Relaxed surfaces of Sn3In3Li2 (R-3m)

Miller indices refer to the conventional cell with roughly a = 4.8 Å, c = 67.1 Å. A slab's termination, or an adsorbate's site, needn't be the most stable one. Unless it was free, the lattice is the bulk crystal's, which may come from another functional.

A (0001) slab (6 In, 4 Li and 6 Sn atoms), relaxed in r2SCAN with the first 9 atoms held:
16
Lattice="4.7909 0 0 -2.3955 4.1491 0 0 0 34.6162" pbc="T T F"
Sn 0 2.766 12.144
In 0 0 12.95
In 0 2.766 15.248
Sn 0 0 16.054
Li 2.395 1.383 17.133
In 0 0 19.043
Sn 2.395 1.383 20.006
Li 0 2.766 21.028
In 2.395 1.383 22.983
Li 0 0 7.387
Sn 2.395 1.383 8.071
In 0 2.766 9.1
Li 2.395 1.383 10.967
Sn 0 2.766 23.856
Sn 0 2.766 26.713
In 0 0 26.84

A (0001) slab (6 In, 4 Li and 6 Sn atoms), relaxed in r2SCAN:
16
Lattice="4.7909 0 0 -2.3955 4.1491 0 0 0 34.2725" pbc="T T F"
In 0 0 7.284
Sn 2.395 1.383 7.916
Li 0 2.766 9.128
In 2.395 1.383 10.955
Sn 0 2.766 11.948
Li 0 0 12.946
In 0 2.766 14.919
Sn 0 0 15.744
Sn 0 0 18.529
In 2.395 1.383 19.354
Li 0 0 21.327
Sn 2.395 1.383 22.324
In 0 2.766 23.317
Li 2.395 1.383 25.145
Sn 0 2.766 26.357
In 0 0 26.988

A (01-15) slab (18 In, 12 Li and 18 Sn atoms), relaxed in r2SCAN with the first 16 atoms held:
48
Lattice="4.7909 0 0 2.3955 23.2815 0 0 0 24.7505" pbc="T T F"
Li 2.395 11.89 11.132
Li 4.791 7.76 11.296
In 2.395 3.355 11.374
In 2.395 22.601 11.567
In 4.791 18.429 11.718
Sn 2.395 14.557 11.961
Sn 4.791 10.504 12.149
Sn 2.395 6.319 12.296
Sn 4.791 2.174 12.455
Sn 4.791 21.271 12.602
Sn 2.395 17.218 12.789
In 4.791 13.346 13.033
In 2.395 9.173 13.184
In 4.791 5.139 13.377
Li 2.395 0.733 13.455
Li 2.395 19.885 13.619
In 4.791 4.733 7.113
Li 2.395 9.024 7.275
Li 4.791 12.894 7.257
Sn 4.79 15.619 8.009
Sn 4.791 7.607 8.119
Sn 2.395 11.642 8.115
In 2.395 0.727 8.179
In 2.395 19.654 8.219
Sn 2.395 3.572 8.459
Sn 2.395 22.517 8.582
Sn 4.79 18.274 8.796
In 2.395 14.392 9.057
In 4.791 10.405 9.248
In 2.396 6.599 9.403
Li 4.79 2.26 9.483
Li 4.791 21.093 9.75
Li 4.791 10.682 15.001
In 4.791 1.894 15.348
Li 2.396 6.233 15.267
In 4.791 21.37 15.502
In 2.396 17.383 15.694
Sn 4.792 13.5 15.955
Sn 2.396 9.258 16.169
Sn 4.791 4.921 16.292
In 2.396 12.121 16.531
Sn 2.396 0.886 16.632
In 4.791 7.766 16.572
Sn 2.396 20.133 16.636
Sn 4.792 16.155 16.741
Li 4.791 18.881 17.494
Li 2.396 22.751 17.475
In 2.396 3.76 17.638

A (0 1 -1 23) slab (30 In, 20 Li and 30 Sn atoms), relaxed in r2SCAN with the first 16 atoms held:
80
Lattice="4.7909 0 0 2.3955 38.8079 0 0 0 24.1497" pbc="T T F"
In 4.791 7.212 11.924
Li 4.791 10.599 11.941
In 4.791 20.711 11.925
Sn 2.395 5.598 12.029
Sn 2.395 12.317 11.986
In 4.791 14.003 11.983
Li 4.791 17.364 11.965
Sn 4.791 0.6 12.121
Sn 2.395 19.116 12.057
Sn 2.395 25.89 12.093
In 4.791 24.295 12.225
Li 4.791 27.642 12.185
In 4.791 31.003 12.166
Sn 2.395 32.689 12.163
Li 4.791 34.408 12.209
In 4.791 37.794 12.226
In 4.791 28.143 6.766
Sn 2.395 12.117 7.024
Sn 2.395 26.415 6.988
Sn 2.395 19.098 7.125
Sn 2.395 32.557 7.084
Sn 4.791 0.65 7.161
Sn 4.791 7.471 7.19
Li 4.791 24.888 7.181
Li 4.791 17.398 7.263
Li 2.395 2.284 7.438
In 4.791 30.973 7.505
Li 4.791 34.146 7.466
In 4.791 13.451 7.738
In 4.791 20.47 7.855
In 4.791 38.067 7.925
In 2.395 6.217 8.112
In 2.395 24.373 9.071
In 2.395 10.689 9.537
Sn 4.791 8.957 9.558
Li 2.395 13.94 9.561
Sn 4.791 15.718 9.577
In 2.395 17.441 9.599
Sn 4.791 22.804 9.602
In 2.395 34.174 9.615
In 4.791 2.2 9.67
Li 2.395 20.895 9.668
In 2.395 27.642 9.711
Li 2.395 31.088 9.694
Sn 2.395 3.899 9.82
Sn 4.791 35.928 9.816
Li 2.395 37.665 9.771
Sn 4.791 29.281 9.888
Sn 4.791 2.299 14.33
Sn 4.791 9.078 14.334
Sn 4.791 15.725 14.262
Li 2.395 7.341 14.379
In 2.395 17.364 14.439
In 2.395 3.998 14.48
In 2.395 10.832 14.535
Li 2.395 13.918 14.456
Sn 4.791 22.202 14.547
Li 2.395 24.111 14.481
In 2.395 27.565 14.551
Sn 4.791 29.288 14.573
Li 2.395 31.066 14.589
In 2.395 34.317 14.613
Sn 4.791 36.049 14.591
In 2.395 20.633 15.079
In 2.395 38.789 16.038
In 4.791 6.939 16.225
In 4.791 24.536 16.295
In 4.791 31.555 16.411
In 4.791 14.033 16.645
Li 4.791 3.914 16.712
Li 4.791 10.86 16.683
Li 4.791 27.608 16.887
Sn 2.395 5.548 16.988
Li 4.791 20.118 16.969
Sn 2.395 25.908 17.025
Sn 4.791 37.535 16.96
Sn 2.395 12.45 17.066
Sn 2.395 32.889 17.126
Sn 2.395 18.592 17.161
In 4.791 16.863 17.383

A (01-12) slab (18 In, 12 Li and 18 Sn atoms), relaxed in r2SCAN with the first 20 atoms held:
48
Lattice="4.7909 0 0 0 22.4023 0 0 0 27.7257" pbc="T T F"
Li 0 6.654 11.43
Sn 2.395 19.482 11.632
Sn 2.395 22.248 11.976
Li 0 12.675 12.179
Li 2.395 2.618 12.321
Sn 0 15.526 12.534
In 0 18.48 12.901
In 2.395 8.353 13.035
Sn 2.395 11.434 13.418
In 2.395 14.4 13.787
In 0 4.416 13.939
Sn 0 7.383 14.308
In 0 10.463 14.691
In 2.395 0.336 14.825
Sn 2.395 3.29 15.192
Li 0 16.199 15.405
Li 2.395 6.141 15.547
Sn 0 18.97 15.749
Sn 0 21.736 16.094
Li 2.395 12.163 16.296
Li 0 17.526 7.728
Li 2.395 13.228 8.004
Sn 2.395 15.988 8.19
In 0 8.999 8.737
In 2.395 18.889 8.697
Sn 0 12.001 9.067
Sn 0 20.421 9.094
In 0 14.989 9.64
Sn 2.395 8.022 10.157
In 2.395 5.141 10.292
In 2.395 11.216 10.522
In 0 0.682 10.733
Sn 0 3.684 10.918
Li 2.395 16.612 11.095
Li 0 2.204 16.631
Sn 2.395 15.132 16.808
In 2.395 18.135 16.993
In 0 7.601 17.204
In 0 13.675 17.434
Sn 0 10.794 17.569
In 2.395 3.828 18.085
Sn 2.395 20.798 18.632
Sn 2.395 6.816 18.659
In 2.395 9.817 18.989
In 0 22.33 19.028
Sn 0 2.829 19.536
Li 0 5.588 19.722
Li 2.395 1.29 19.997
